Relaxed structures from a DFT study of a Se vacancy near the interface of h-BN on monolayer WSe2

They can include metastable forms and reference structures, such as a clean host or a free molecule. Learned potentials proposed many of the starting structures, and made any amorphous part.

A periodic cell (B84N84Se31W16), relaxed in r2SCAN+rVV10:
215
Lattice="13.1978 0 0 0 11.4296 0 0 0 16.7688" pbc="T T T"
Se 8.246 0.402 1.538
Se 11.577 0.401 1.539
Se 9.908 3.256 1.548
Se 0.037 8.968 1.55
Se 9.91 8.959 1.545
Se 1.717 0.491 1.588
Se 4.909 0.492 1.588
Se 0.118 3.253 1.589
Se 6.5 3.256 1.588
Se 1.722 6.027 1.593
Se 4.902 6.029 1.596
Se 8.234 6.094 1.565
Se 11.588 6.095 1.564
Se 3.31 8.992 1.566
Se 6.583 8.968 1.551
W 8.242 2.3 3.209
W 11.577 2.301 3.209
W 0.044 5.144 3.246
W 6.581 5.144 3.247
W 9.912 5.156 3.215
W 1.678 8.008 3.222
W 4.944 8.009 3.223
W 8.249 8.016 3.209
W 11.572 8.017 3.21
W 0.028 10.889 3.211
W 3.313 10.907 3.246
W 6.599 10.89 3.211
W 9.912 10.877 3.198
W 1.774 2.368 3.297
W 4.849 2.368 3.297
W 3.311 5.032 3.301
Se 1.653 0.427 4.904
Se 4.972 0.425 4.905
Se 8.26 0.396 4.865
Se 11.563 0.395 4.865
Se 0.027 3.232 4.902
Se 6.592 3.232 4.904
Se 9.908 3.245 4.868
Se 1.691 6.106 4.91
Se 4.931 6.106 4.91
Se 8.261 6.113 4.882
Se 11.563 6.113 4.881
Se 0.019 8.976 4.873
Se 3.31 8.974 4.889
Se 6.601 8.976 4.873
Se 9.909 8.972 4.864
Se 3.31 3.254 5.06
B 9.109 0.417 8.335
N 10.523 0.689 8.339
B 6.752 1.233 8.348
N 8.166 1.506 8.341
N 7.696 3.955 8.347
B 10.524 4.498 8.347
N 11.938 4.77 8.342
B 8.167 5.315 8.341
N 9.581 5.587 8.329
B 12.409 6.131 8.346
N 7.223 6.404 8.35
B 10.052 6.948 8.329
N 11.466 7.221 8.338
N 9.109 8.036 8.33
B 11.938 8.581 8.347
B 9.581 9.397 8.328
N 10.995 9.669 8.329
B 7.224 10.213 8.348
N 8.638 10.485 8.329
B 11.466 11.03 8.333
N 6.282 11.302 8.344
N 12.881 11.302 8.336
B 2.51 0.417 8.368
N 3.924 0.689 8.377
B 0.154 1.233 8.351
N 1.568 1.506 8.373
B 4.395 2.049 8.398
B 10.994 2.049 8.354
N 5.809 2.321 8.368
N 12.408 2.321 8.351
B 2.04 2.866 8.398
B 8.639 2.866 8.353
N 3.454 3.138 8.434
N 10.052 3.138 8.369
B 6.281 3.682 8.362
B 12.881 3.682 8.355
N 1.097 3.954 8.373
B 3.925 4.497 8.395
N 5.339 4.77 8.371
B 1.568 5.315 8.367
N 2.982 5.587 8.369
B 5.81 6.131 8.36
N 0.624 6.404 8.359
B 3.453 6.948 8.359
N 4.867 7.221 8.36
B 1.096 7.764 8.364
B 7.695 7.764 8.351
N 2.51 8.036 8.354
B 5.339 8.581 8.362
N 0.154 8.853 8.372
N 6.753 8.853 8.372
B 2.982 9.397 8.352
N 4.396 9.67 8.352
B 0.625 10.213 8.353
N 2.039 10.485 8.351
B 4.867 11.03 8.357
N 2.507 0.423 11.641
N 9.106 0.423 11.614
B 3.921 0.695 11.644
B 10.52 0.695 11.614
N 0.15 1.239 11.631
N 6.749 1.239 11.631
B 1.564 1.511 11.642
B 8.163 1.511 11.622
N 10.991 2.055 11.618
B 5.806 2.328 11.642
B 12.405 2.328 11.627
N 8.634 2.872 11.621
B 10.048 3.144 11.619
N 6.278 3.688 11.639
N 12.877 3.688 11.632
B 1.093 3.96 11.643
B 7.692 3.961 11.627
N 10.52 4.505 11.618
B 5.335 4.777 11.643
B 11.934 4.777 11.624
N 1.564 5.321 11.642
N 8.163 5.321 11.621
B 2.978 5.593 11.646
B 9.577 5.593 11.617
N 5.806 6.138 11.635
N 12.405 6.138 11.622
B 0.622 6.41 11.63
B 7.22 6.41 11.625
N 3.45 6.954 11.639
N 10.048 6.954 11.612
B 4.864 7.226 11.634
B 11.463 7.226 11.615
N 1.093 7.77 11.627
N 7.692 7.77 11.617
B 2.507 8.042 11.633
B 9.106 8.043 11.612
N 5.335 8.587 11.628
N 11.934 8.587 11.613
B 0.15 8.859 11.621
B 6.749 8.859 11.621
N 2.978 9.403 11.632
N 9.577 9.403 11.609
B 4.392 9.675 11.632
B 10.991 9.675 11.611
N 0.622 10.22 11.624
N 7.22 10.22 11.619
B 2.035 10.492 11.633
B 8.634 10.492 11.613
N 4.864 11.036 11.635
N 11.463 11.036 11.613
B 6.278 11.308 11.629
B 12.877 11.308 11.622
N 4.392 2.055 11.651
N 2.035 2.872 11.651
B 3.45 3.144 11.652
N 3.921 4.505 11.652
B 2.506 0.423 14.919
B 9.105 0.423 14.881
N 3.92 0.695 14.921
N 10.519 0.696 14.876
B 0.15 1.24 14.909
B 6.749 1.24 14.909
N 1.564 1.513 14.922
N 8.163 1.513 14.887
B 4.392 2.055 14.94
B 10.991 2.056 14.875
N 5.806 2.327 14.926
N 12.405 2.328 14.904
B 2.036 2.873 14.941
B 8.635 2.873 14.88
N 10.049 3.144 14.854
B 6.278 3.688 14.923
B 12.877 3.689 14.91
N 1.093 3.962 14.928
N 7.692 3.961 14.904
B 3.921 4.505 14.949
B 10.52 4.504 14.882
N 5.336 4.777 14.933
N 11.934 4.777 14.898
B 1.564 5.322 14.926
B 8.163 5.322 14.898
N 2.979 5.594 14.937
N 9.578 5.593 14.896
B 5.806 6.138 14.911
B 12.405 6.138 14.897
N 0.621 6.411 14.904
N 7.22 6.41 14.889
B 3.45 6.954 14.92
B 10.049 6.954 14.889
N 4.864 7.227 14.912
N 11.463 7.228 14.886
B 1.092 7.771 14.887
B 7.691 7.771 14.873
N 2.506 8.042 14.906
N 9.105 8.042 14.88
B 5.336 8.588 14.889
B 11.935 8.588 14.871
N 0.151 8.859 14.856
N 6.749 8.859 14.857
B 2.978 9.403 14.907
B 9.577 9.403 14.88
N 4.393 9.676 14.904
N 10.992 9.676 14.879
B 0.622 10.219 14.886
B 7.221 10.219 14.882
N 2.035 10.492 14.908
N 8.635 10.491 14.882
B 4.863 11.037 14.912
B 11.463 11.037 14.884
N 6.278 11.308 14.911
N 12.877 11.308 14.897
N 3.45 3.144 14.963

A periodic cell (B84N84Se31W16, charge +1, net moment 1 μB), relaxed in r2SCAN+rVV10:
215
Lattice="13.1978 0 0 0 11.4296 0 0 0 16.7688" pbc="T T T"
Se 8.378 0.287 1.545
Se 11.716 0.283 1.532
Se 10.061 3.148 1.532
Se 6.723 8.835 1.534
Se 10.053 8.844 1.54
Se 1.855 0.381 1.586
Se 5.048 0.373 1.587
Se 0.257 3.136 1.596
Se 6.64 3.14 1.586
Se 1.861 5.908 1.591
Se 5.038 5.922 1.599
Se 8.372 5.982 1.561
Se 11.726 5.977 1.565
Se 0.175 8.851 1.553
Se 3.441 8.872 1.562
W 8.415 2.207 3.202
W 11.704 2.173 3.21
W 0.188 5.034 3.249
W 6.721 5.03 3.245
W 10.043 5.038 3.214
W 1.816 7.885 3.223
W 5.08 7.908 3.224
W 8.391 7.907 3.209
W 11.707 7.895 3.211
W 6.731 10.733 3.205
W 0.166 10.781 3.211
W 3.449 10.788 3.244
W 10.048 10.763 3.195
W 1.919 2.252 3.303
W 4.957 2.267 3.274
W 3.447 4.919 3.305
Se 1.792 0.313 4.909
Se 5.107 0.315 4.889
Se 8.388 0.284 4.852
Se 11.699 0.275 4.871
Se 0.163 3.114 4.903
Se 6.726 3.114 4.887
Se 10.054 3.134 4.881
Se 1.829 5.991 4.921
Se 5.072 5.997 4.91
Se 8.396 6 4.882
Se 11.7 5.996 4.883
Se 0.157 8.861 4.871
Se 3.442 8.858 4.894
Se 6.742 8.85 4.887
Se 10.05 8.858 4.867
Se 3.448 3.142 5.072
B 9.068 0.452 8.327
N 10.481 0.724 8.324
B 0.112 1.268 8.347
B 6.711 1.268 8.343
N 8.125 1.541 8.327
B 10.953 2.085 8.346
N 12.367 2.356 8.341
B 8.597 2.901 8.346
N 7.654 3.99 8.338
B 10.482 4.533 8.347
N 11.896 4.805 8.34
B 8.125 5.35 8.337
N 9.54 5.622 8.327
B 12.367 6.166 8.34
N 0.583 6.439 8.347
N 7.182 6.439 8.336
B 10.011 6.983 8.324
N 4.825 7.256 8.349
N 11.425 7.256 8.324
B 7.653 7.799 8.344
N 2.469 8.071 8.345
N 9.067 8.071 8.319
B 11.896 8.616 8.342
B 9.54 9.432 8.324
N 4.355 9.705 8.347
N 10.954 9.705 8.323
B 7.183 10.248 8.347
N 1.998 10.52 8.349
N 8.597 10.52 8.323
B 11.425 11.065 8.33
N 6.24 11.337 8.341
N 12.839 11.337 8.334
B 2.469 0.452 8.363
N 3.882 0.724 8.365
N 1.526 1.541 8.361
B 4.354 2.085 8.392
N 5.767 2.356 8.358
B 1.998 2.901 8.394
N 3.412 3.173 8.428
N 10.01 3.173 8.36
B 6.24 3.717 8.359
B 12.839 3.717 8.353
N 1.056 3.99 8.368
B 3.883 4.533 8.397
N 5.297 4.805 8.367
B 1.526 5.35 8.366
N 2.941 5.622 8.369
B 5.768 6.166 8.354
B 3.412 6.983 8.356
B 1.054 7.8 8.357
B 5.298 8.616 8.358
N 0.112 8.888 8.365
N 6.711 8.888 8.364
B 2.94 9.432 8.351
B 0.584 10.248 8.354
B 4.826 11.065 8.354
N 2.468 0.456 11.642
N 9.067 0.456 11.614
B 3.882 0.728 11.645
B 10.481 0.728 11.614
N 0.111 1.272 11.631
N 6.71 1.272 11.631
B 1.525 1.544 11.643
B 8.124 1.544 11.621
N 10.952 2.088 11.618
B 5.767 2.361 11.642
B 12.366 2.361 11.627
N 8.595 2.905 11.62
B 10.009 3.177 11.618
N 6.239 3.721 11.639
N 12.838 3.721 11.632
B 1.054 3.994 11.643
B 7.653 3.993 11.627
N 10.481 4.538 11.617
B 5.296 4.81 11.644
B 11.895 4.81 11.624
N 1.525 5.354 11.643
N 8.124 5.354 11.621
B 2.939 5.626 11.647
B 9.538 5.626 11.616
N 5.767 6.171 11.635
N 12.366 6.171 11.622
B 0.582 6.443 11.631
B 7.181 6.443 11.624
N 3.41 6.987 11.64
N 10.009 6.987 11.611
B 4.825 7.259 11.635
B 11.424 7.259 11.615
N 1.054 7.803 11.628
N 7.653 7.803 11.617
B 2.468 8.075 11.634
B 9.067 8.075 11.611
N 5.296 8.62 11.629
N 11.895 8.62 11.613
B 0.111 8.892 11.621
B 6.71 8.892 11.621
N 2.939 9.436 11.633
N 9.538 9.436 11.608
B 4.353 9.708 11.633
B 10.952 9.708 11.611
N 0.582 10.253 11.624
N 7.181 10.253 11.619
B 1.996 10.525 11.633
B 8.595 10.525 11.613
N 4.825 11.069 11.636
N 11.424 11.069 11.613
B 6.239 11.341 11.629
B 12.838 11.341 11.623
N 4.353 2.088 11.652
N 1.996 2.905 11.652
B 3.41 3.177 11.653
N 3.882 4.538 11.653
B 2.471 0.452 14.928
B 9.071 0.452 14.888
N 3.885 0.724 14.939
N 10.484 0.724 14.89
B 0.115 1.268 14.915
B 6.714 1.268 14.915
N 1.529 1.541 14.938
N 8.128 1.541 14.902
B 4.357 2.085 14.949
B 10.956 2.085 14.882
N 5.771 2.356 14.937
N 12.37 2.357 14.914
B 2.001 2.902 14.949
B 8.6 2.902 14.885
N 10.014 3.173 14.861
B 6.243 3.717 14.926
B 12.842 3.718 14.913
N 1.058 3.991 14.936
N 7.658 3.99 14.911
B 10.486 4.533 14.88
N 5.301 4.805 14.937
N 11.899 4.806 14.9
B 1.53 5.351 14.929
B 8.129 5.351 14.899
N 2.944 5.623 14.94
N 9.543 5.622 14.896
B 5.772 6.166 14.916
B 12.37 6.167 14.902
N 0.586 6.439 14.916
N 7.185 6.439 14.902
B 3.415 6.983 14.925
B 10.014 6.983 14.893
N 4.829 7.256 14.923
N 11.428 7.256 14.897
B 1.057 7.8 14.894
B 7.656 7.8 14.878
N 2.471 8.071 14.916
N 9.07 8.071 14.89
B 5.301 8.616 14.893
B 11.9 8.616 14.877
N 0.115 8.888 14.864
N 6.714 8.888 14.863
B 2.943 9.432 14.91
B 9.543 9.432 14.883
N 4.358 9.705 14.911
N 10.957 9.705 14.885
B 0.587 10.248 14.887
B 7.186 10.248 14.882
N 2.001 10.52 14.915
N 8.6 10.52 14.888
B 4.829 11.065 14.916
B 11.428 11.065 14.886
N 6.244 11.337 14.915
N 12.842 11.337 14.898
N 3.415 3.173 14.972
B 3.886 4.534 14.95

A periodic cell (B84N84Se31W16, charge +2), relaxed in r2SCAN+rVV10:
215
Lattice="13.1978 0 0 0 11.4296 0 0 0 16.7688" pbc="T T T"
Se 8.337 0.332 1.538
Se 11.678 0.345 1.524
Se 9.99 3.203 1.535
Se 0.134 8.892 1.533
Se 6.688 8.905 1.55
Se 10.003 8.897 1.543
Se 1.819 0.428 1.593
Se 5.002 0.436 1.577
Se 0.215 3.182 1.591
Se 6.597 3.186 1.598
Se 1.826 5.957 1.595
Se 4.995 5.955 1.599
Se 8.329 6.02 1.561
Se 11.686 6.037 1.557
Se 3.415 8.922 1.56
W 8.349 2.22 3.211
W 11.635 2.243 3.199
W 0.139 5.082 3.242
W 10.022 5.097 3.215
W 5.059 7.945 3.222
W 8.348 7.934 3.209
W 1.771 7.952 3.217
W 11.663 7.958 3.206
W 0.112 10.793 3.199
W 3.426 10.833 3.243
W 6.676 10.835 3.211
W 10.036 10.829 3.192
W 1.925 2.335 3.272
W 4.943 2.295 3.312
W 3.406 4.93 3.3
W 6.675 5.082 3.251
Se 8.356 0.322 4.864
Se 11.671 0.34 4.868
Se 1.754 0.366 4.877
Se 5.066 0.357 4.924
Se 0.131 3.16 4.878
Se 6.699 3.163 4.91
Se 10.001 3.188 4.877
Se 1.793 6.039 4.902
Se 5.025 6.039 4.908
Se 8.36 6.043 4.889
Se 11.666 6.055 4.885
Se 0.115 8.906 4.879
Se 3.411 8.905 4.891
Se 6.705 8.913 4.874
Se 10.006 8.913 4.859
Se 3.413 3.184 5.095
B 9.089 0.44 8.325
N 10.503 0.712 8.316
B 0.134 1.257 8.337
B 6.733 1.256 8.344
N 8.147 1.529 8.326
B 10.975 2.073 8.338
N 12.389 2.345 8.329
B 8.619 2.89 8.346
B 12.861 3.705 8.343
N 7.676 3.978 8.339
B 10.504 4.521 8.339
N 11.918 4.793 8.326
B 8.147 5.338 8.336
N 9.562 5.61 8.319
B 12.389 6.155 8.332
N 0.605 6.427 8.337
N 7.204 6.427 8.334
B 10.033 6.971 8.319
N 4.848 7.244 8.345
N 11.447 7.244 8.317
B 1.077 7.788 8.349
B 7.675 7.788 8.341
N 2.491 8.059 8.337
N 9.089 8.059 8.313
B 11.918 8.604 8.334
B 2.963 9.42 8.344
B 9.561 9.42 8.319
N 4.377 9.693 8.342
N 10.976 9.693 8.313
B 0.606 10.236 8.342
B 7.205 10.236 8.344
N 2.02 10.508 8.336
N 8.619 10.508 8.319
B 11.447 11.053 8.321
N 6.262 11.325 8.337
N 12.861 11.325 8.32
B 2.491 0.44 8.358
N 3.905 0.713 8.365
N 1.548 1.529 8.354
B 4.376 2.073 8.394
N 5.79 2.345 8.359
B 2.02 2.89 8.39
N 3.434 3.161 8.426
N 10.033 3.161 8.353
B 6.262 3.705 8.361
N 1.078 3.978 8.358
B 3.905 4.521 8.393
N 5.319 4.793 8.364
B 1.548 5.338 8.358
N 2.963 5.61 8.359
B 5.79 6.155 8.353
B 3.434 6.971 8.35
B 5.32 8.604 8.355
N 0.134 8.876 8.352
N 6.733 8.876 8.359
B 4.848 11.053 8.354
N 2.458 0.437 11.642
N 9.057 0.437 11.614
B 3.872 0.709 11.646
B 10.471 0.709 11.613
N 0.101 1.254 11.629
N 6.7 1.254 11.634
B 1.515 1.526 11.642
B 8.114 1.526 11.623
N 10.942 2.07 11.617
B 5.757 2.342 11.645
B 12.356 2.342 11.625
N 8.585 2.886 11.622
B 9.999 3.159 11.618
N 6.229 3.703 11.642
N 12.828 3.703 11.63
B 1.044 3.975 11.642
B 7.643 3.975 11.629
N 10.471 4.519 11.617
B 5.286 4.791 11.647
B 11.885 4.791 11.622
N 1.515 5.335 11.642
N 8.114 5.335 11.623
B 2.929 5.608 11.647
B 9.528 5.608 11.616
N 5.757 6.152 11.638
N 12.356 6.152 11.621
B 0.573 6.424 11.629
B 7.171 6.424 11.627
N 3.401 6.968 11.641
N 9.999 6.968 11.611
B 4.815 7.24 11.637
B 11.414 7.24 11.613
N 1.044 7.785 11.627
N 7.643 7.785 11.618
B 2.458 8.057 11.633
B 9.057 8.057 11.612
N 5.286 8.601 11.631
N 11.885 8.601 11.611
B 0.101 8.873 11.619
B 6.7 8.873 11.623
N 2.929 9.418 11.633
N 9.528 9.418 11.608
B 4.343 9.69 11.634
B 10.942 9.69 11.609
N 0.573 10.234 11.622
N 7.171 10.234 11.621
B 1.986 10.506 11.632
B 8.585 10.506 11.614
N 4.815 11.05 11.638
N 11.414 11.05 11.611
B 6.229 11.322 11.631
B 12.828 11.322 11.62
N 4.343 2.07 11.654
N 1.986 2.886 11.651
B 3.401 3.158 11.655
N 3.872 4.519 11.655
B 2.492 0.441 14.931
B 9.091 0.441 14.891
N 3.906 0.713 14.941
N 10.505 0.713 14.895
B 0.136 1.257 14.918
B 6.734 1.257 14.921
N 1.549 1.53 14.941
N 8.149 1.53 14.907
B 10.976 2.074 14.886
N 5.792 2.345 14.944
N 12.39 2.345 14.92
B 8.62 2.89 14.89
N 10.034 3.162 14.868
B 6.263 3.706 14.933
B 12.863 3.706 14.919
N 1.079 3.979 14.944
N 7.678 3.979 14.917
B 10.505 4.522 14.887
N 5.321 4.794 14.947
N 11.919 4.794 14.911
B 1.55 5.339 14.936
B 8.149 5.339 14.905
N 9.563 5.611 14.905
B 5.792 6.155 14.923
B 12.39 6.156 14.907
N 0.606 6.428 14.923
N 7.205 6.428 14.909
B 3.435 6.972 14.931
B 10.034 6.972 14.898
N 4.849 7.245 14.931
N 11.448 7.245 14.902
B 1.078 7.788 14.899
B 7.676 7.788 14.885
N 2.492 8.06 14.923
N 9.091 8.06 14.896
B 5.321 8.605 14.899
B 11.92 8.605 14.88
N 0.136 8.877 14.871
N 6.734 8.877 14.873
B 2.964 9.421 14.916
B 9.562 9.421 14.886
N 4.378 9.693 14.917
N 10.977 9.694 14.891
B 0.607 10.237 14.893
B 7.206 10.237 14.889
N 2.021 10.509 14.924
N 8.62 10.509 14.893
B 4.849 11.054 14.921
B 11.448 11.054 14.89
N 6.264 11.326 14.924
N 12.863 11.326 14.906
B 4.377 2.073 14.953
B 2.021 2.89 14.953
N 3.435 3.162 14.977
B 3.907 4.522 14.958
N 2.964 5.611 14.951

A periodic cell (B84N84Se31W16, charge -2), relaxed in r2SCAN+rVV10:
215
Lattice="13.1978 0 0 0 11.4296 0 0 0 16.7688" pbc="T T T"
Se 11.694 0.194 1.535
Se 10.005 3.042 1.548
Se 0.192 3.092 1.543
Se 1.757 5.818 1.545
Se 10.01 8.745 1.542
Se 0.144 8.758 1.54
Se 8.352 0.178 1.551
Se 1.851 0.329 1.611
Se 5.038 0.261 1.592
Se 6.599 2.997 1.606
Se 4.95 5.76 1.633
Se 8.32 5.865 1.563
Se 11.658 5.896 1.558
Se 6.683 8.729 1.55
Se 3.419 8.759 1.565
W 8.359 2.076 3.222
W 11.687 2.1 3.199
W 6.702 4.889 3.25
W 10 4.947 3.216
W 0.102 4.961 3.244
W 1.77 7.782 3.215
W 5.042 7.773 3.226
W 8.352 7.786 3.206
W 11.673 7.808 3.205
W 6.712 10.642 3.223
W 0.142 10.677 3.201
W 3.459 10.665 3.246
W 10.026 10.661 3.194
W 1.868 2.308 3.255
W 3.242 4.773 3.283
W 5.027 2.067 3.368
Se 11.685 0.186 4.848
Se 5.096 0.133 4.94
Se 8.38 0.165 4.869
Se 1.778 0.252 4.853
Se 0.12 3.033 4.897
Se 6.744 3.011 4.932
Se 10.027 3.028 4.867
Se 5 5.846 4.871
Se 1.754 5.907 4.921
Se 8.347 5.89 4.885
Se 11.639 5.917 4.888
Se 3.41 8.74 4.884
Se 6.707 8.723 4.875
Se 0.13 8.773 4.864
Se 10.013 8.758 4.857
Se 3.451 3.014 5.065
B 9.08 0.484 8.336
N 10.494 0.756 8.339
B 0.126 1.301 8.346
B 8.138 5.383 8.345
N 9.553 5.654 8.348
B 12.38 6.198 8.343
B 10.024 7.015 8.331
N 11.438 7.288 8.338
N 9.08 8.103 8.341
B 11.91 8.649 8.342
B 9.552 9.464 8.332
N 10.967 9.737 8.333
B 11.438 11.098 8.329
N 12.853 11.369 8.344
B 2.482 0.484 8.36
N 3.895 0.757 8.38
B 6.724 1.301 8.358
N 1.54 1.573 8.369
N 8.138 1.573 8.35
B 4.366 2.117 8.4
B 10.966 2.117 8.352
N 5.78 2.388 8.386
N 12.38 2.388 8.357
B 2.012 2.933 8.391
B 8.61 2.934 8.357
N 3.425 3.206 8.447
N 10.024 3.206 8.38
B 6.253 3.749 8.37
B 12.853 3.749 8.354
N 1.069 4.022 8.375
N 7.667 4.022 8.363
B 3.896 4.565 8.399
B 10.495 4.565 8.356
N 5.31 4.837 8.387
N 11.91 4.837 8.357
B 1.54 5.382 8.363
N 2.954 5.654 8.379
B 5.78 6.198 8.353
N 0.596 6.471 8.361
N 7.195 6.471 8.353
B 3.425 7.015 8.354
N 4.839 7.288 8.356
B 1.067 7.832 8.36
B 7.666 7.832 8.352
N 2.481 8.103 8.36
B 5.31 8.648 8.358
N 0.125 8.92 8.377
N 6.724 8.92 8.383
B 2.954 9.464 8.351
N 4.368 9.737 8.359
B 0.598 10.28 8.354
B 7.195 10.28 8.362
N 2.011 10.552 8.363
N 8.61 10.552 8.351
B 4.839 11.098 8.359
N 6.254 11.369 8.37
N 2.478 0.485 11.642
N 9.077 0.485 11.617
B 3.892 0.757 11.647
B 10.491 0.757 11.615
N 0.122 1.301 11.629
N 6.721 1.301 11.636
B 1.536 1.573 11.641
B 8.134 1.573 11.626
N 10.963 2.118 11.617
B 5.778 2.39 11.647
B 12.377 2.39 11.625
N 8.606 2.934 11.624
B 10.02 3.206 11.619
N 6.249 3.751 11.644
N 12.848 3.751 11.629
B 1.064 4.023 11.64
B 7.663 4.023 11.631
N 10.491 4.567 11.617
B 5.306 4.839 11.646
B 11.905 4.839 11.621
N 1.536 5.383 11.638
N 8.135 5.383 11.624
B 2.95 5.655 11.645
B 9.549 5.655 11.617
N 5.778 6.2 11.637
N 12.377 6.2 11.618
B 0.593 6.472 11.626
B 7.192 6.472 11.627
N 3.421 7.016 11.638
N 10.02 7.016 11.611
B 4.835 7.288 11.636
B 11.434 7.288 11.612
N 1.065 7.832 11.623
N 7.663 7.832 11.619
B 2.479 8.105 11.631
B 9.077 8.105 11.613
N 5.306 8.649 11.63
N 11.905 8.649 11.61
B 0.122 8.921 11.617
B 6.72 8.921 11.624
N 2.95 9.465 11.632
N 9.549 9.465 11.61
B 4.364 9.738 11.634
B 10.963 9.738 11.61
N 0.593 10.282 11.621
N 7.192 10.282 11.623
B 2.007 10.554 11.632
B 8.606 10.554 11.616
N 4.835 11.098 11.64
N 11.434 11.098 11.612
B 6.249 11.37 11.634
B 12.848 11.37 11.62
N 4.364 2.118 11.655
N 2.007 2.934 11.65
B 3.421 3.206 11.654
N 3.892 4.567 11.654
N 10.022 3.2 14.843
N 0.123 8.915 14.84
B 2.479 0.478 14.932
B 9.078 0.478 14.887
N 3.893 0.75 14.932
N 10.492 0.751 14.874
B 0.123 1.295 14.906
B 6.722 1.294 14.916
N 1.537 1.567 14.923
N 8.136 1.567 14.893
B 10.964 2.112 14.873
N 5.779 2.382 14.923
N 12.377 2.382 14.887
B 2.008 2.928 14.946
B 8.608 2.928 14.887
B 6.251 3.743 14.928
B 12.85 3.744 14.902
N 1.066 4.017 14.915
N 7.666 4.016 14.902
B 3.895 4.56 14.947
B 10.494 4.559 14.871
N 5.309 4.831 14.923
N 11.907 4.832 14.873
B 1.538 5.377 14.92
B 8.136 5.377 14.901
N 2.952 5.649 14.921
N 9.551 5.649 14.879
B 5.779 6.192 14.92
B 12.378 6.193 14.887
N 0.594 6.466 14.885
N 7.193 6.465 14.893
B 3.423 7.009 14.919
B 10.022 7.009 14.885
N 4.837 7.282 14.913
N 11.436 7.282 14.877
B 1.065 7.826 14.879
B 7.663 7.826 14.876
N 2.479 8.097 14.893
N 9.078 8.097 14.871
B 5.308 8.643 14.895
B 11.908 8.643 14.868
N 6.722 8.915 14.85
B 2.951 9.458 14.908
B 9.55 9.458 14.878
N 4.366 9.731 14.903
N 10.965 9.731 14.871
B 0.595 10.274 14.878
B 7.193 10.274 14.878
N 2.009 10.546 14.897
N 8.608 10.546 14.87
B 4.837 11.092 14.923
B 11.436 11.092 14.883
N 6.252 11.363 14.901
N 12.851 11.363 14.879
B 4.365 2.11 14.951
N 3.423 3.2 14.963
